Relaxed surfaces of ZrPtGe (Pnma)

Miller indices refer to the conventional cell with roughly a = 6.7 Å, b = 4.0 Å, c = 7.7 Å. A slab's termination, or an adsorbate's site, needn't be the most stable one. Unless it was free, the lattice is the bulk crystal's, which may come from another functional.

A (210) slab with O added as an adsorbate (16 Ge, 1 O, 16 Pt and 16 Zr atoms), relaxed in RPBE with the first 24 atoms held:
49
Lattice="7.7956 0 0 0 10.5235 0 0 0 24.1058" pbc="T T F"
Ge 0.967 0.418 6.174
Ge 2.931 5.68 6.174
Zr 2.381 2.992 6.581
Zr 1.517 8.253 6.581
Ge 4.912 1.99 6.95
Pt 0.506 5.234 7.018
Ge 6.781 7.252 6.95
Pt 3.392 10.495 7.018
Pt 7.36 2.353 7.193
Pt 4.334 7.615 7.193
Zr 5.352 4.745 7.426
Zr 6.341 10.007 7.426
Zr 1.466 0.685 9.043
Ge 0.952 3.485 8.98
Zr 2.432 5.947 9.043
Ge 2.946 8.747 8.98
Pt 3.469 2.845 9.197
Pt 0.429 8.107 9.197
Pt 4.451 0.189 9.734
Pt 7.242 5.451 9.734
Zr 6.304 2.392 9.905
Zr 5.389 7.653 9.905
Ge 4.792 4.839 10.146
Ge 6.901 10.101 10.146
Ge 2.981 1.311 11.498
Ge 0.925 6.588 11.458
Zr 1.486 3.774 11.651
Zr 2.423 9.053 11.694
Pt 0.536 0.729 11.892
Pt 3.373 5.98 11.897
Pt 4.372 3.263 12.387
Pt 7.386 8.584 12.363
Zr 5.379 0.226 12.553
Ge 6.868 2.712 12.64
Zr 6.352 5.51 12.558
Ge 4.87 7.97 12.625
Zr 1.428 6.827 14.187
Zr 2.478 1.612 14.323
Ge 2.845 4.417 14.298
Pt 3.473 9.126 14.416
Pt 0.404 3.864 14.45
Pt 7.221 1.066 14.644
Pt 4.475 6.299 14.635
Ge 1.019 9.604 14.567
Zr 5.31 3.314 15.048
Zr 6.353 8.43 15.033
Ge 6.866 5.79 15.486
Ge 5.022 0.252 15.563
O 3.965 1.863 15.851

A (210) slab with O added as an adsorbate (16 Ge, 1 O, 16 Pt and 16 Zr atoms), relaxed in RPBE with the first 24 atoms held:
49
Lattice="7.7956 0 0 0 10.5235 0 0 0 24.1058" pbc="T T F"
Ge 0.967 0.418 6.174
Ge 2.931 5.68 6.174
Zr 2.381 2.992 6.581
Zr 1.517 8.253 6.581
Ge 4.912 1.99 6.95
Pt 0.506 5.234 7.018
Ge 6.781 7.252 6.95
Pt 3.392 10.495 7.018
Pt 7.36 2.353 7.193
Pt 4.334 7.615 7.193
Zr 5.352 4.745 7.426
Zr 6.341 10.007 7.426
Zr 1.466 0.685 9.043
Ge 0.952 3.485 8.98
Zr 2.432 5.947 9.043
Ge 2.946 8.747 8.98
Pt 3.469 2.845 9.197
Pt 0.429 8.107 9.197
Pt 4.451 0.189 9.734
Pt 7.242 5.451 9.734
Zr 6.304 2.392 9.905
Zr 5.389 7.653 9.905
Ge 4.792 4.839 10.146
Ge 6.901 10.101 10.146
Ge 3.038 1.366 11.457
Ge 0.895 6.606 11.457
Zr 1.495 3.804 11.703
Zr 2.414 9.052 11.692
Pt 0.574 0.732 11.868
Pt 3.346 6.004 11.867
Pt 7.397 8.598 12.386
Pt 4.327 3.343 12.466
Zr 5.407 0.21 12.594
Ge 6.831 2.716 12.616
Zr 6.329 5.504 12.556
Ge 4.894 7.964 12.665
Zr 2.368 1.45 14.151
Zr 1.439 6.709 14.179
Pt 3.366 9.196 14.293
Pt 0.452 3.852 14.404
Pt 7.281 1.048 14.562
Pt 4.405 6.206 14.558
Ge 0.915 9.471 14.642
Ge 2.889 4.195 14.688
Zr 5.453 3.29 15.089
Zr 6.175 8.515 15.219
Ge 6.829 5.752 15.454
Ge 4.923 0.585 15.576
O 5.354 9.587 16.634

A (210) slab (16 Ge, 16 Pt and 16 Zr atoms), relaxed in RPBE with the first 24 atoms held:
48
Lattice="7.7956 0 0 0 10.5235 0 0 0 24.1058" pbc="T T F"
Ge 0.967 0.418 6.174
Ge 2.931 5.68 6.174
Zr 2.381 2.992 6.581
Zr 1.517 8.253 6.581
Ge 4.912 1.99 6.95
Pt 0.506 5.234 7.018
Ge 6.781 7.252 6.95
Pt 3.392 10.495 7.018
Pt 7.36 2.353 7.193
Pt 4.334 7.615 7.193
Zr 5.352 4.745 7.426
Zr 6.341 10.007 7.426
Zr 1.466 0.685 9.043
Ge 0.952 3.485 8.98
Zr 2.432 5.947 9.043
Ge 2.946 8.747 8.98
Pt 3.469 2.845 9.197
Pt 0.429 8.107 9.197
Pt 4.451 0.189 9.734
Pt 7.242 5.451 9.734
Zr 6.304 2.392 9.905
Zr 5.389 7.653 9.905
Ge 4.792 4.839 10.146
Ge 6.901 10.101 10.146
Ge 3.003 1.344 11.461
Ge 0.898 6.606 11.46
Zr 1.492 3.793 11.699
Zr 2.408 9.055 11.704
Pt 0.552 0.734 11.871
Pt 3.348 5.993 11.871
Pt 4.332 3.337 12.407
Pt 7.366 8.6 12.405
Zr 5.364 0.236 12.563
Ge 6.848 2.699 12.627
Zr 6.332 5.499 12.563
Ge 4.849 7.959 12.626
Zr 2.439 1.438 14.179
Zr 1.456 6.7 14.179
Pt 0.434 3.835 14.417
Pt 3.46 9.092 14.413
Pt 7.288 0.949 14.59
Ge 2.884 4.194 14.647
Pt 4.405 6.211 14.591
Ge 1.012 9.454 14.649
Zr 5.416 3.192 15.026
Zr 6.277 8.456 15.026
Ge 4.861 0.503 15.435
Ge 6.83 5.768 15.434

A (210) slab with O2H added as an adsorbate (16 Ge, 1 H, 2 O, 16 Pt and 16 Zr atoms), relaxed in RPBE with the first 24 atoms held:
51
Lattice="7.7956 0 0 0 10.5235 0 0 0 24.1058" pbc="T T F"
Ge 0.967 0.418 6.174
Ge 2.931 5.68 6.174
Zr 2.381 2.992 6.581
Zr 1.517 8.253 6.581
Ge 4.912 1.99 6.95
Pt 0.506 5.234 7.018
Ge 6.781 7.252 6.95
Pt 3.392 10.495 7.018
Pt 7.36 2.353 7.193
Pt 4.334 7.615 7.193
Zr 5.352 4.745 7.426
Zr 6.341 10.007 7.426
Zr 1.466 0.685 9.043
Ge 0.952 3.485 8.98
Zr 2.432 5.947 9.043
Ge 2.946 8.747 8.98
Pt 3.469 2.845 9.197
Pt 0.429 8.107 9.197
Pt 4.451 0.189 9.734
Pt 7.242 5.451 9.734
Zr 6.304 2.392 9.905
Zr 5.389 7.653 9.905
Ge 4.792 4.839 10.146
Ge 6.901 10.101 10.146
Ge 3.011 1.345 11.459
Ge 0.897 6.614 11.46
Zr 1.498 3.803 11.695
Zr 2.426 9.046 11.712
Pt 0.558 0.725 11.866
Pt 3.355 6.028 11.858
Pt 4.333 3.351 12.377
Pt 7.36 8.598 12.395
Zr 6.329 5.514 12.543
Zr 5.377 0.229 12.582
Ge 6.845 2.699 12.606
Ge 4.884 7.972 12.696
Zr 2.43 1.451 14.165
Zr 1.46 6.712 14.176
Pt 0.459 3.807 14.384
Pt 3.444 9.115 14.431
Pt 7.276 0.987 14.584
Ge 2.896 4.205 14.618
Pt 4.425 6.21 14.577
Ge 0.97 9.466 14.567
Zr 5.414 3.222 15.013
Ge 4.823 0.573 15.391
Ge 6.857 5.707 15.374
Zr 6.283 8.496 15.37
O 6.797 8.859 17.305
O 5.465 8.207 17.522
H 4.896 8.983 17.72

A (210) slab with O2H added as an adsorbate (16 Ge, 1 H, 2 O, 16 Pt and 16 Zr atoms), relaxed in RPBE with the first 24 atoms held:
51
Lattice="7.7956 0 0 0 10.5235 0 0 0 24.1058" pbc="T T F"
Ge 0.967 0.418 6.174
Ge 2.931 5.68 6.174
Zr 2.381 2.992 6.581
Zr 1.517 8.253 6.581
Ge 4.912 1.99 6.95
Pt 0.506 5.234 7.018
Ge 6.781 7.252 6.95
Pt 3.392 10.495 7.018
Pt 7.36 2.353 7.193
Pt 4.334 7.615 7.193
Zr 5.352 4.745 7.426
Zr 6.341 10.007 7.426
Zr 1.466 0.685 9.043
Ge 0.952 3.485 8.98
Zr 2.432 5.947 9.043
Ge 2.946 8.747 8.98
Pt 3.469 2.845 9.197
Pt 0.429 8.107 9.197
Pt 4.451 0.189 9.734
Pt 7.242 5.451 9.734
Zr 6.304 2.392 9.905
Zr 5.389 7.653 9.905
Ge 4.792 4.839 10.146
Ge 6.901 10.101 10.146
Ge 3.001 1.352 11.461
Ge 0.89 6.606 11.46
Zr 1.477 3.788 11.708
Zr 2.401 9.064 11.697
Pt 0.544 0.761 11.861
Pt 3.344 5.987 11.868
Pt 4.336 3.335 12.398
Pt 7.36 8.614 12.373
Zr 5.364 0.252 12.544
Zr 6.321 5.492 12.581
Ge 4.85 7.961 12.61
Ge 6.819 2.708 12.682
Zr 2.429 1.447 14.179
Zr 1.459 6.711 14.17
Pt 0.448 3.844 14.436
Pt 3.425 9.06 14.383
Pt 7.259 0.963 14.592
Ge 2.921 4.206 14.565
Pt 4.414 6.249 14.596
Ge 0.988 9.47 14.616
Zr 6.271 8.476 15.017
Zr 5.418 3.217 15.313
Ge 4.828 0.43 15.376
Ge 6.868 5.831 15.383
O 5.35 3.331 17.234
H 4.165 4.066 18.495
O 5.01 3.581 18.595
